Relaxed structures from a DFT study of Ta at the coincidence interface of Mo(110) with Ti-terminated TiN(111)

They can include metastable forms and reference structures, such as a clean host or a free molecule. Learned potentials proposed many of the starting structures, and made any amorphous part.

A periodic cell (Mo83N39TaTi52), relaxed in r2SCAN with the first 40 atoms held:
175
Lattice="7.2762 2.5725 0 -1.819 12.8626 0 1.4082 1.3979 23.1221" pbc="T T T"
N 3.259 3.461 18.85
N 6.189 3.461 18.849
N 0.016 13.747 18.849
N 1.681 6.017 18.855
N 4.643 6.024 18.851
N 7.595 6.029 18.851
N 3.031 8.578 18.867
N 5.992 8.583 18.862
N 7.358 11.148 18.868
N 1.496 11.155 18.86
N 4.421 11.15 18.865
N 2.935 13.741 18.851
N 5.852 13.734 18.855
Ti 1.846 2.611 20.042
Ti 4.768 2.605 20.049
Ti 3.209 5.189 20.025
Ti 6.176 5.189 20.032
Ti 1.546 7.737 20.031
Ti 4.521 7.745 20.024
Ti 7.502 7.755 20.022
Ti 2.92 10.304 20.05
Ti 5.861 10.306 20.041
Ti -0.001 10.304 20.053
Ti 1.472 12.885 20.053
Ti 4.369 12.88 20.054
Ti 5.852 15.462 20.052
Mo 3.229 3.897 22.427
Mo 5.931 3.897 22.409
Mo 2.426 6.517 22.389
Mo 5.132 6.501 22.402
Mo 7.82 6.482 22.423
Mo 1.534 9.121 22.399
Mo 4.26 9.118 22.399
Mo 6.982 9.105 22.392
Mo 0.562 11.66 22.371
Mo 3.323 11.675 22.378
Mo 6.073 11.687 22.39
Mo -0.437 14.193 22.389
Mo 2.311 14.204 22.375
Mo 5.072 14.217 22.37
Mo 0.952 1.243 1.493
Mo 0.055 3.822 1.523
Mo 2.774 3.82 1.515
Mo 5.5 3.819 1.505
Mo 1.892 6.395 1.509
Mo 4.613 6.395 1.52
Mo 0.979 8.976 1.469
Mo 3.712 8.972 1.479
Mo 6.444 8.969 1.492
Mo 0.049 11.543 1.466
Mo 2.784 11.548 1.463
Mo 5.519 11.548 1.467
Mo 1.864 14.107 1.482
Mo 4.593 14.111 1.472
Mo 1.878 2.535 3.721
Mo 4.601 2.537 3.717
Mo 0.969 5.109 3.721
Mo 3.698 5.109 3.728
Mo 6.428 5.106 3.724
Mo 0.057 7.684 3.709
Mo 2.782 7.686 3.71
Mo 5.512 7.684 3.714
Mo -0.852 10.257 3.695
Mo 1.876 10.257 3.696
Mo 4.605 10.258 3.699
Mo 0.961 12.829 3.702
Mo 3.693 12.829 3.697
Mo 5.508 15.401 3.711
Mo 1.875 6.397 5.944
Mo 4.595 6.388 5.937
Mo 0.965 8.979 5.928
Mo 3.693 8.975 5.934
Mo 6.431 8.98 5.925
Mo 0.057 11.548 5.938
Mo 2.78 11.55 5.928
Mo 5.511 11.551 5.928
Mo 4.609 14.118 5.944
Mo 0.972 1.252 5.955
Mo 0.055 3.823 5.957
Mo 2.782 3.822 5.96
Mo 5.512 3.821 5.961
Mo 1.881 14.115 5.952
Mo 0.045 7.691 8.145
Mo -0.836 10.264 8.147
Mo 1.88 10.264 8.139
Mo 4.591 10.282 8.134
Mo 1.883 2.532 8.197
Mo 4.61 2.539 8.19
Mo 0.969 5.105 8.186
Mo 3.681 5.103 8.195
Mo 6.428 5.087 8.195
Mo 2.741 7.69 8.158
Ta 5.489 7.685 8.175
Mo 0.98 12.837 8.171
Mo 3.711 12.836 8.159
Mo 5.525 15.408 8.182
Mo 1.02 1.267 10.415
Mo 2.764 3.807 10.414
Mo 5.53 3.826 10.416
Mo 1.803 6.357 10.388
Mo 4.524 6.355 10.409
Mo 7.282 6.371 10.405
Mo 3.642 8.948 10.396
Mo 0.923 8.974 10.395
Mo 6.361 8.952 10.409
Mo 0.125 11.584 10.364
Mo 2.816 11.578 10.361
Mo 5.499 11.561 10.377
Mo 1.954 14.143 10.401
Mo 4.689 14.153 10.384
Ti 1.81 2.597 12.73
Ti 4.706 2.592 12.731
Ti 0.349 5.174 12.74
Ti 3.276 5.175 12.732
Ti 6.187 5.171 12.734
Ti 1.424 12.873 12.738
Ti 4.36 12.868 12.748
Ti 5.787 15.45 12.733
Ti 1.71 7.742 12.755
Ti 4.678 7.749 12.75
Ti 0.045 10.292 12.757
Ti 3.023 10.296 12.759
Ti 6.01 10.307 12.764
N 3.258 1.735 13.933
N 1.777 4.326 13.922
N 4.699 4.32 13.926
N 7.617 4.313 13.931
N 0.23 6.9 13.917
N 3.184 6.904 13.916
N 6.125 6.902 13.918
N 1.577 9.461 13.93
N 4.542 9.468 13.923
N 0.011 12.019 13.934
N 2.947 12.021 13.933
N 5.895 12.028 13.933
N 4.36 14.593 13.935
Ti 3.225 3.461 15.13
Ti 6.15 3.456 15.129
Ti 1.705 6.044 15.136
Ti 4.642 6.041 15.133
Ti 7.574 6.038 15.132
Ti 0.141 8.604 15.142
Ti 3.091 8.611 15.139
Ti 6.039 8.614 15.139
Ti 1.516 11.168 15.134
Ti 4.464 11.172 15.138
Ti -0.018 13.742 15.128
Ti 2.912 13.738 15.128
Ti 5.849 13.738 15.13
N 1.794 2.597 16.387
N 4.721 2.596 16.39
N 3.2 5.169 16.384
N 6.137 5.169 16.385
N 1.631 7.74 16.393
N 4.582 7.74 16.388
N 7.532 7.741 16.385
N 0.068 10.311 16.4
N 3.009 10.312 16.399
N 5.957 10.312 16.397
N 1.478 12.883 16.396
N 4.408 12.883 16.399
N 5.828 15.457 16.393
Ti 1.749 4.31 17.648
Ti 3.123 6.873 17.642
Ti 6.076 6.879 17.645
Ti 1.563 9.437 17.649
Ti 4.504 9.437 17.647
Ti 7.449 9.44 17.645
Ti 4.694 4.313 17.652
Ti 7.633 4.314 17.655
Ti 0.048 12.02 17.654
Ti 2.974 12.015 17.653
Ti 5.905 12.012 17.652
Ti 1.47 14.602 17.656
Ti 4.398 14.598 17.655

A periodic cell (Mo83N39TaTi52), relaxed in r2SCAN with the first 40 atoms held:
175
Lattice="7.2762 2.5725 0 -1.819 12.8626 0 1.4082 1.3979 23.1221" pbc="T T T"
N 3.259 3.461 18.85
N 6.189 3.461 18.849
N 0.016 13.747 18.849
N 1.681 6.017 18.855
N 4.643 6.024 18.851
N 7.595 6.029 18.851
N 3.031 8.578 18.867
N 5.992 8.583 18.862
N 7.358 11.148 18.868
N 1.496 11.155 18.86
N 4.421 11.15 18.865
N 2.935 13.741 18.851
N 5.852 13.734 18.855
Ti 1.846 2.611 20.042
Ti 4.768 2.605 20.049
Ti 3.209 5.189 20.025
Ti 6.176 5.189 20.032
Ti 1.546 7.737 20.031
Ti 4.521 7.745 20.024
Ti 7.502 7.755 20.022
Ti 2.92 10.304 20.05
Ti 5.861 10.306 20.041
Ti -0.001 10.304 20.053
Ti 1.472 12.885 20.053
Ti 4.369 12.88 20.054
Ti 5.852 15.462 20.052
Mo 3.229 3.897 22.427
Mo 5.931 3.897 22.409
Mo 2.426 6.517 22.389
Mo 5.132 6.501 22.402
Mo 7.82 6.482 22.423
Mo 1.534 9.121 22.399
Mo 4.26 9.118 22.399
Mo 6.982 9.105 22.392
Mo 0.562 11.66 22.371
Mo 3.323 11.675 22.378
Mo 6.073 11.687 22.39
Mo -0.437 14.193 22.389
Mo 2.311 14.204 22.375
Mo 5.072 14.217 22.37
Mo 0.954 1.244 1.493
Mo 0.057 3.822 1.523
Mo 2.776 3.82 1.515
Mo 5.5 3.818 1.504
Mo 1.895 6.395 1.508
Mo 4.615 6.394 1.519
Mo 0.98 8.974 1.471
Mo 3.715 8.971 1.479
Mo 6.445 8.967 1.49
Mo 0.05 11.543 1.466
Mo 2.785 11.547 1.464
Mo 5.52 11.548 1.468
Mo 1.865 14.106 1.484
Mo 4.595 14.112 1.47
Mo 1.879 2.534 3.723
Mo 4.603 2.536 3.717
Mo 0.97 5.109 3.723
Mo 3.701 5.108 3.726
Mo 6.429 5.106 3.725
Mo 0.062 7.684 3.709
Mo 2.789 7.682 3.71
Mo 5.517 7.683 3.717
Mo -0.851 10.257 3.693
Mo 1.882 10.255 3.693
Mo 4.612 10.254 3.699
Mo 0.962 12.829 3.701
Mo 3.695 12.827 3.7
Mo 5.509 15.4 3.71
Mo 1.879 6.392 5.946
Mo 4.61 6.394 5.95
Mo 0.964 8.961 5.915
Mo 3.703 8.966 5.935
Mo 6.43 8.964 5.938
Mo 0.06 11.548 5.936
Mo 5.516 11.546 5.926
Mo 2.795 11.556 5.915
Mo 1.886 14.12 5.95
Mo 4.613 14.121 5.941
Mo 0.971 1.255 5.954
Mo 0.058 3.823 5.96
Mo 2.787 3.825 5.963
Mo 5.518 3.826 5.963
Mo 0.043 7.681 8.146
Mo -0.853 10.264 8.147
Ta 1.89 10.257 8.141
Mo 4.627 10.254 8.134
Mo 1.888 2.537 8.195
Mo 4.623 2.542 8.191
Mo 0.953 5.105 8.185
Mo 3.69 5.106 8.192
Mo 6.428 5.106 8.196
Mo 2.779 7.661 8.159
Mo 5.501 7.677 8.177
Mo 3.72 12.839 8.162
Mo 0.979 12.857 8.17
Mo 5.53 15.412 8.184
Mo 1.024 1.275 10.415
Mo 2.772 3.814 10.411
Mo 5.538 3.832 10.414
Mo 1.812 6.353 10.387
Mo 4.545 6.358 10.395
Mo 7.29 6.371 10.402
Mo 6.361 8.929 10.39
Mo 0.92 8.955 10.408
Mo 3.638 8.952 10.397
Mo 0.136 11.586 10.368
Mo 2.838 11.586 10.376
Mo 5.509 11.557 10.376
Mo 1.962 14.149 10.404
Mo 4.7 14.161 10.388
Ti 1.81 2.599 12.731
Ti 4.706 2.595 12.731
Ti 0.346 5.177 12.736
Ti 3.274 5.178 12.732
Ti 6.186 5.176 12.731
Ti 4.673 7.749 12.744
Ti 1.421 12.878 12.741
Ti 4.356 12.87 12.746
Ti 5.786 15.453 12.732
Ti 1.707 7.741 12.761
Ti 0.039 10.296 12.761
Ti 3.017 10.294 12.767
Ti 6.003 10.306 12.759
N 3.257 1.737 13.934
N 1.776 4.328 13.92
N 4.698 4.322 13.925
N 7.615 4.316 13.93
N 0.226 6.901 13.916
N 3.181 6.904 13.915
N 6.122 6.905 13.915
N 1.572 9.461 13.932
N 4.538 9.468 13.923
N 0.009 12.02 13.936
N 2.944 12.023 13.934
N 5.891 12.027 13.932
N 4.358 14.595 13.934
Ti 3.223 3.462 15.13
Ti 6.148 3.458 15.128
Ti 1.702 6.044 15.136
Ti 4.639 6.043 15.132
Ti 7.571 6.04 15.131
Ti 0.136 8.606 15.141
Ti 3.088 8.611 15.14
Ti 6.035 8.616 15.136
Ti 1.513 11.168 15.135
Ti 4.461 11.174 15.138
Ti -0.021 13.743 15.128
Ti 2.91 13.74 15.129
Ti 5.846 13.741 15.131
N 1.792 2.598 16.386
N 4.72 2.597 16.39
N 3.198 5.17 16.384
N 6.136 5.17 16.384
N 1.63 7.74 16.393
N 4.581 7.741 16.388
N 7.53 7.741 16.384
N 0.066 10.311 16.401
N 3.008 10.312 16.4
N 5.955 10.312 16.397
N 1.477 12.884 16.397
N 4.407 12.883 16.399
N 5.827 15.458 16.393
Ti 1.748 4.311 17.648
Ti 3.123 6.874 17.643
Ti 6.075 6.879 17.644
Ti 1.563 9.437 17.65
Ti 4.503 9.437 17.647
Ti 7.448 9.44 17.644
Ti 4.694 4.314 17.652
Ti 7.632 4.314 17.655
Ti 0.048 12.02 17.654
Ti 2.974 12.016 17.653
Ti 5.904 12.012 17.651
Ti 1.47 14.603 17.657
Ti 4.397 14.598 17.655

A periodic cell (Mo83N39TaTi52), relaxed in r2SCAN with the first 40 atoms held:
175
Lattice="7.2762 2.5725 0 -1.819 12.8626 0 1.4082 1.3979 23.1221" pbc="T T T"
N 3.259 3.461 18.85
N 6.189 3.461 18.849
N 0.016 13.747 18.849
N 1.681 6.017 18.855
N 4.643 6.024 18.851
N 7.595 6.029 18.851
N 3.031 8.578 18.867
N 5.992 8.583 18.862
N 7.358 11.148 18.868
N 1.496 11.155 18.86
N 4.421 11.15 18.865
N 2.935 13.741 18.851
N 5.852 13.734 18.855
Ti 1.846 2.611 20.042
Ti 4.768 2.605 20.049
Ti 3.209 5.189 20.025
Ti 6.176 5.189 20.032
Ti 1.546 7.737 20.031
Ti 4.521 7.745 20.024
Ti 7.502 7.755 20.022
Ti 2.92 10.304 20.05
Ti 5.861 10.306 20.041
Ti -0.001 10.304 20.053
Ti 1.472 12.885 20.053
Ti 4.369 12.88 20.054
Ti 5.852 15.462 20.052
Mo 3.229 3.897 22.427
Mo 5.931 3.897 22.409
Mo 2.426 6.517 22.389
Mo 5.132 6.501 22.402
Mo 7.82 6.482 22.423
Mo 1.534 9.121 22.399
Mo 4.26 9.118 22.399
Mo 6.982 9.105 22.392
Mo 0.562 11.66 22.371
Mo 3.323 11.675 22.378
Mo 6.073 11.687 22.39
Mo -0.437 14.193 22.389
Mo 2.311 14.204 22.375
Mo 5.072 14.217 22.37
Mo 0.953 1.243 1.493
Mo 0.055 3.821 1.522
Mo 2.775 3.82 1.516
Mo 5.5 3.818 1.504
Mo 1.894 6.393 1.505
Mo 4.614 6.396 1.521
Mo 0.978 8.974 1.473
Mo 3.713 8.971 1.479
Mo 6.445 8.968 1.492
Mo 0.05 11.544 1.464
Mo 2.783 11.547 1.464
Mo 5.52 11.548 1.466
Mo 1.864 14.107 1.481
Mo 4.594 14.11 1.473
Mo 1.877 2.535 3.721
Mo 4.602 2.536 3.717
Mo 0.97 5.109 3.722
Mo 3.699 5.107 3.726
Mo 6.428 5.107 3.727
Mo 0.062 7.682 3.704
Mo 2.786 7.684 3.714
Mo 5.516 7.682 3.716
Mo -0.851 10.255 3.699
Mo 1.878 10.257 3.695
Mo 4.608 10.256 3.697
Mo 0.96 12.829 3.703
Mo 3.692 12.83 3.695
Mo 5.508 15.4 3.71
Mo 1.878 6.391 5.945
Mo 0.967 8.972 5.928
Mo 3.691 8.96 5.919
Mo 6.429 8.966 5.94
Mo 2.782 11.549 5.93
Mo 0.059 11.551 5.934
Mo 5.52 11.556 5.913
Mo 1.88 14.118 5.946
Mo 4.611 14.121 5.942
Mo 0.971 1.254 5.959
Mo 0.058 3.822 5.955
Mo 2.784 3.824 5.963
Mo 5.515 3.825 5.963
Mo 4.603 6.392 5.952
Mo 0.065 7.682 8.145
Mo -0.833 10.264 8.149
Mo 1.863 10.262 8.136
Ta 4.602 10.257 8.14
Mo 1.883 2.536 8.195
Mo 4.618 2.54 8.191
Mo 0.955 5.102 8.187
Mo 3.685 5.103 8.192
Mo 6.423 5.106 8.196
Mo 2.762 7.68 8.162
Mo 5.504 7.66 8.173
Mo 0.981 12.842 8.172
Mo 3.705 12.857 8.158
Mo 5.532 15.409 8.182
Mo 1.022 1.273 10.412
Mo 2.769 3.812 10.411
Mo 5.534 3.829 10.414
Mo 1.806 6.35 10.387
Mo 4.541 6.357 10.393
Mo 7.288 6.369 10.405
Mo 3.627 8.94 10.409
Mo 6.356 8.936 10.39
Mo 0.924 8.965 10.395
Mo 0.131 11.59 10.367
Mo 2.821 11.575 10.361
Mo 5.513 11.567 10.393
Mo 1.956 14.149 10.405
Mo 4.693 14.157 10.386
Ti 1.81 2.598 12.732
Ti 4.705 2.595 12.732
Ti 0.348 5.177 12.735
Ti 3.275 5.177 12.731
Ti 6.186 5.174 12.73
Ti 4.676 7.746 12.75
Ti 1.423 12.874 12.737
Ti 5.787 15.452 12.733
Ti 1.707 7.743 12.755
Ti 0.042 10.293 12.756
Ti 3.021 10.3 12.765
Ti 6.005 10.303 12.767
Ti 4.359 12.871 12.751
N 3.257 1.736 13.933
N 1.776 4.328 13.92
N 4.698 4.322 13.925
N 7.616 4.315 13.929
N 0.228 6.901 13.917
N 3.182 6.905 13.914
N 6.124 6.903 13.917
N 1.575 9.461 13.929
N 4.539 9.467 13.924
N 0.01 12.02 13.934
N 2.946 12.023 13.934
N 5.893 12.027 13.934
N 4.359 14.595 13.935
Ti 3.223 3.462 15.13
Ti 6.15 3.457 15.128
Ti 1.702 6.044 15.134
Ti 4.639 6.042 15.134
Ti 7.572 6.039 15.131
Ti 0.139 8.606 15.141
Ti 3.089 8.611 15.14
Ti 6.037 8.615 15.137
Ti 1.514 11.17 15.135
Ti 4.463 11.172 15.139
Ti -0.019 13.743 15.128
Ti 2.911 13.74 15.129
Ti 5.848 13.739 15.131
N 1.793 2.598 16.386
N 4.72 2.596 16.39
N 3.199 5.169 16.384
N 6.137 5.17 16.384
N 1.631 7.74 16.393
N 4.582 7.74 16.388
N 7.531 7.741 16.385
N 0.067 10.311 16.4
N 3.009 10.312 16.4
N 5.956 10.312 16.398
N 1.477 12.884 16.396
N 4.407 12.883 16.399
N 5.827 15.458 16.393
Ti 1.749 4.311 17.648
Ti 3.122 6.874 17.643
Ti 6.075 6.879 17.644
Ti 1.563 9.437 17.65
Ti 4.503 9.437 17.648
Ti 7.449 9.44 17.644
Ti 4.694 4.314 17.652
Ti 7.632 4.314 17.655
Ti 0.048 12.02 17.654
Ti 2.975 12.016 17.653
Ti 5.905 12.012 17.652
Ti 1.47 14.602 17.656
Ti 4.398 14.598 17.656

A periodic cell (Mo83N39TaTi52), relaxed in r2SCAN with the first 40 atoms held:
175
Lattice="7.2762 2.5725 0 -1.819 12.8626 0 1.4082 1.3979 23.1221" pbc="T T T"
N 3.259 3.461 18.85
N 6.189 3.461 18.849
N 0.016 13.747 18.849
N 1.681 6.017 18.855
N 4.643 6.024 18.851
N 7.595 6.029 18.851
N 3.031 8.578 18.867
N 5.992 8.583 18.862
N 7.358 11.148 18.868
N 1.496 11.155 18.86
N 4.421 11.15 18.865
N 2.935 13.741 18.851
N 5.852 13.734 18.855
Ti 1.846 2.611 20.042
Ti 4.768 2.605 20.049
Ti 3.209 5.189 20.025
Ti 6.176 5.189 20.032
Ti 1.546 7.737 20.031
Ti 4.521 7.745 20.024
Ti 7.502 7.755 20.022
Ti 2.92 10.304 20.05
Ti 5.861 10.306 20.041
Ti -0.001 10.304 20.053
Ti 1.472 12.885 20.053
Ti 4.369 12.88 20.054
Ti 5.852 15.462 20.052
Mo 3.229 3.897 22.427
Mo 5.931 3.897 22.409
Mo 2.426 6.517 22.389
Mo 5.132 6.501 22.402
Mo 7.82 6.482 22.423
Mo 1.534 9.121 22.399
Mo 4.26 9.118 22.399
Mo 6.982 9.105 22.392
Mo 0.562 11.66 22.371
Mo 3.323 11.675 22.378
Mo 6.073 11.687 22.39
Mo -0.437 14.193 22.389
Mo 2.311 14.204 22.375
Mo 5.072 14.217 22.37
Mo 0.953 1.243 1.493
Mo 0.056 3.823 1.524
Mo 2.774 3.82 1.515
Mo 5.5 3.818 1.504
Mo 1.894 6.394 1.507
Mo 4.614 6.394 1.518
Mo 0.979 8.975 1.471
Mo 3.712 8.971 1.482
Mo 6.444 8.969 1.492
Mo 0.05 11.542 1.467
Mo 2.784 11.548 1.462
Mo 5.519 11.548 1.466
Mo 1.863 14.107 1.482
Mo 4.594 14.112 1.471
Mo 1.878 2.535 3.723
Mo 4.601 2.537 3.715
Mo 0.969 5.108 3.721
Mo 3.7 5.107 3.725
Mo 6.427 5.107 3.726
Mo 0.059 7.684 3.702
Mo 2.787 7.682 3.71
Mo 5.514 7.684 3.72
Mo -0.853 10.257 3.693
Mo 1.879 10.255 3.7
Mo 4.606 10.258 3.699
Mo 0.962 12.828 3.703
Mo 3.692 12.829 3.697
Mo 5.508 15.4 3.71
Mo 1.879 6.394 5.946
Mo 0.973 8.982 5.915
Mo 3.698 8.97 5.932
Mo 6.419 8.959 5.924
Mo 5.51 11.549 5.929
Mo 0.059 11.55 5.935
Mo 2.784 11.552 5.928
Mo 4.607 14.12 5.939
Mo 0.971 1.253 5.958
Mo 0.054 3.821 5.958
Mo 2.787 3.823 5.958
Mo 5.515 3.824 5.963
Mo 4.604 6.392 5.951
Mo 1.883 14.117 5.952
Ta 0.042 7.685 8.149
Mo -0.846 10.284 8.145
Mo 1.887 10.263 8.138
Mo 4.579 10.262 8.134
Mo 1.881 2.536 8.195
Mo 4.616 2.54 8.191
Mo 0.96 5.087 8.184
Mo 3.69 5.101 8.194
Mo 6.42 5.104 8.195
Mo 2.786 7.682 8.161
Mo 5.491 7.679 8.177
Mo 0.985 12.839 8.171
Mo 3.71 12.84 8.162
Mo 5.529 15.407 8.182
Mo 1.021 1.271 10.411
Mo 2.769 3.81 10.414
Mo 5.533 3.827 10.414
Mo 1.805 6.356 10.388
Mo 4.539 6.353 10.394
Mo 7.286 6.369 10.404
Mo 3.637 8.949 10.397
Mo 6.346 8.927 10.403
Mo 0.931 8.977 10.411
Mo 0.128 11.586 10.366
Mo 2.82 11.581 10.361
Mo 5.504 11.555 10.378
Mo 1.956 14.147 10.402
Mo 4.691 14.156 10.388
Ti 1.81 2.597 12.731
Ti 4.706 2.593 12.732
Ti 0.349 5.175 12.74
Ti 3.275 5.176 12.731
Ti 6.186 5.174 12.729
Ti 4.675 7.747 12.746
Ti 1.424 12.874 12.738
Ti 4.359 12.868 12.746
Ti 5.786 15.452 12.733
Ti 1.709 7.741 12.762
Ti 0.044 10.295 12.761
Ti 3.022 10.296 12.76
Ti 6.007 10.308 12.765
N 3.258 1.736 13.933
N 1.777 4.326 13.921
N 4.698 4.321 13.925
N 7.616 4.314 13.93
N 0.228 6.9 13.918
N 3.182 6.904 13.915
N 6.124 6.904 13.916
N 1.576 9.461 13.931
N 4.541 9.467 13.923
N 0.01 12.02 13.935
N 2.946 12.022 13.933
N 5.894 12.027 13.933
N 4.359 14.593 13.934
Ti 3.224 3.461 15.13
Ti 6.15 3.457 15.128
Ti 1.704 6.043 15.136
Ti 4.641 6.042 15.132
Ti 7.572 6.038 15.132
Ti 0.14 8.604 15.143
Ti 3.091 8.612 15.141
Ti 6.038 8.615 15.138
Ti 1.515 11.168 15.135
Ti 4.463 11.173 15.138
Ti -0.018 13.742 15.128
Ti 2.912 13.739 15.128
Ti 5.848 13.739 15.131
N 1.793 2.598 16.386
N 4.721 2.596 16.389
N 3.2 5.169 16.384
N 6.137 5.17 16.384
N 1.631 7.74 16.393
N 4.582 7.74 16.388
N 7.531 7.741 16.385
N 0.067 10.311 16.4
N 3.009 10.312 16.4
N 5.956 10.312 16.397
N 1.478 12.884 16.396
N 4.408 12.883 16.399
N 5.827 15.458 16.393
Ti 1.749 4.311 17.648
Ti 3.123 6.873 17.643
Ti 6.075 6.879 17.644
Ti 4.504 9.437 17.647
Ti 7.449 9.44 17.645
Ti 4.694 4.313 17.652
Ti 7.633 4.314 17.655
Ti 1.564 9.437 17.65
Ti 0.048 12.02 17.655
Ti 2.974 12.016 17.652
Ti 5.905 12.012 17.652
Ti 1.47 14.602 17.656
Ti 4.398 14.598 17.655

A periodic cell (Mo83N39TaTi52), relaxed in r2SCAN with the first 40 atoms held:
175
Lattice="7.2762 2.5725 0 -1.819 12.8626 0 1.4082 1.3979 23.1221" pbc="T T T"
N 3.259 3.461 18.85
N 6.189 3.461 18.849
N 0.016 13.747 18.849
N 1.681 6.017 18.855
N 4.643 6.024 18.851
N 7.595 6.029 18.851
N 3.031 8.578 18.867
N 5.992 8.583 18.862
N 7.358 11.148 18.868
N 1.496 11.155 18.86
N 4.421 11.15 18.865
N 2.935 13.741 18.851
N 5.852 13.734 18.855
Ti 1.846 2.611 20.042
Ti 4.768 2.605 20.049
Ti 3.209 5.189 20.025
Ti 6.176 5.189 20.032
Ti 1.546 7.737 20.031
Ti 4.521 7.745 20.024
Ti 7.502 7.755 20.022
Ti 2.92 10.304 20.05
Ti 5.861 10.306 20.041
Ti -0.001 10.304 20.053
Ti 1.472 12.885 20.053
Ti 4.369 12.88 20.054
Ti 5.852 15.462 20.052
Mo 3.229 3.897 22.427
Mo 5.931 3.897 22.409
Mo 2.426 6.517 22.389
Mo 5.132 6.501 22.402
Mo 7.82 6.482 22.423
Mo 1.534 9.121 22.399
Mo 4.26 9.118 22.399
Mo 6.982 9.105 22.392
Mo 0.562 11.66 22.371
Mo 3.323 11.675 22.378
Mo 6.073 11.687 22.39
Mo -0.437 14.193 22.389
Mo 2.311 14.204 22.375
Mo 5.072 14.217 22.37
Mo 0.953 1.243 1.493
Mo 0.055 3.821 1.522
Mo 2.775 3.821 1.517
Mo 5.499 3.817 1.503
Mo 1.894 6.395 1.507
Mo 4.614 6.395 1.52
Mo 0.978 8.975 1.471
Mo 3.713 8.972 1.479
Mo 6.443 8.969 1.494
Mo 0.05 11.544 1.465
Mo 2.784 11.546 1.465
Mo 5.52 11.549 1.464
Mo 1.864 14.107 1.482
Mo 4.593 14.111 1.472
Mo 1.878 2.536 3.723
Mo 4.602 2.537 3.717
Mo 0.968 5.111 3.724
Mo 3.7 5.107 3.724
Mo 6.429 5.107 3.725
Mo 0.057 7.686 3.704
Mo 2.785 7.685 3.708
Mo 5.515 7.682 3.716
Mo -0.853 10.257 3.694
Mo 1.877 10.258 3.695
Mo 4.607 10.256 3.704
Mo 0.962 12.829 3.703
Mo 3.693 12.829 3.697
Mo 5.508 15.401 3.709
Mo 1.87 6.388 5.931
Mo 0.964 8.976 5.93
Mo 3.703 8.981 5.92
Mo 6.426 8.97 5.938
Mo 0.055 11.549 5.933
Mo 2.785 11.552 5.929
Mo 5.512 11.553 5.926
Mo 4.61 14.119 5.945
Mo 0.971 1.252 5.958
Mo 0.055 3.822 5.956
Mo 2.783 3.822 5.961
Mo 5.517 3.824 5.959
Mo 4.605 6.395 5.952
Mo 1.883 14.117 5.952
Mo 0.02 7.691 8.143
Mo -0.839 10.266 8.149
Mo 1.875 10.283 8.135
Mo 4.604 10.263 8.136
Mo 1.879 2.535 8.195
Mo 4.614 2.541 8.191
Mo 0.947 5.105 8.188
Mo 3.694 5.087 8.191
Mo 6.425 5.102 8.197
Ta 2.763 7.686 8.162
Mo 5.514 7.681 8.176
Mo 0.983 12.837 8.17
Mo 3.715 12.839 8.159
Mo 5.528 15.408 8.182
Mo 1.02 1.269 10.411
Mo 2.767 3.811 10.413
Mo 5.534 3.826 10.417
Mo 1.793 6.351 10.401
Mo 4.538 6.36 10.395
Mo 7.284 6.365 10.405
Mo 6.357 8.935 10.39
Mo 0.927 8.964 10.394
Mo 3.644 8.964 10.414
Mo 0.127 11.586 10.368
Mo 2.818 11.58 10.36
Mo 5.504 11.564 10.378
Mo 1.955 14.145 10.401
Mo 4.692 14.155 10.384
Ti 1.81 2.597 12.73
Ti 4.706 2.593 12.732
Ti 0.348 5.175 12.737
Ti 3.276 5.175 12.735
Ti 6.186 5.173 12.729
Ti 1.423 12.874 12.738
Ti 4.36 12.868 12.747
Ti 5.787 15.451 12.733
Ti 1.71 7.745 12.76
Ti 4.676 7.745 12.751
Ti 0.043 10.292 12.755
Ti 3.023 10.298 12.764
Ti 6.006 10.304 12.76
N 3.258 1.735 13.933
N 1.777 4.327 13.921
N 4.699 4.32 13.926
N 7.616 4.314 13.929
N 0.229 6.901 13.917
N 3.183 6.904 13.916
N 6.124 6.903 13.918
N 1.576 9.461 13.93
N 4.541 9.467 13.924
N 0.01 12.019 13.934
N 2.946 12.023 13.934
N 5.894 12.027 13.933
N 4.359 14.593 13.934
Ti 3.224 3.461 15.131
Ti 6.15 3.457 15.129
Ti 1.704 6.043 15.135
Ti 4.641 6.041 15.134
Ti 7.573 6.038 15.131
Ti 0.139 8.606 15.141
Ti 3.09 8.61 15.142
Ti 6.039 8.616 15.138
Ti 1.514 11.169 15.134
Ti 4.464 11.172 15.139
Ti -0.019 13.742 15.128
Ti 2.912 13.739 15.128
Ti 5.849 13.739 15.13
N 1.793 2.597 16.387
N 4.721 2.596 16.39
N 3.199 5.169 16.384
N 6.138 5.17 16.384
N 1.631 7.74 16.393
N 4.583 7.74 16.388
N 7.531 7.74 16.385
N 0.067 10.311 16.4
N 3.009 10.312 16.399
N 5.957 10.312 16.397
N 1.478 12.884 16.396
N 4.408 12.883 16.399
N 5.827 15.457 16.393
Ti 1.749 4.311 17.648
Ti 3.123 6.873 17.643
Ti 6.075 6.879 17.644
Ti 1.563 9.437 17.65
Ti 4.503 9.437 17.648
Ti 7.449 9.44 17.644
Ti 4.694 4.313 17.652
Ti 7.632 4.314 17.655
Ti 0.048 12.02 17.654
Ti 2.974 12.016 17.653
Ti 5.904 12.012 17.651
Ti 1.47 14.602 17.656
Ti 4.398 14.598 17.655
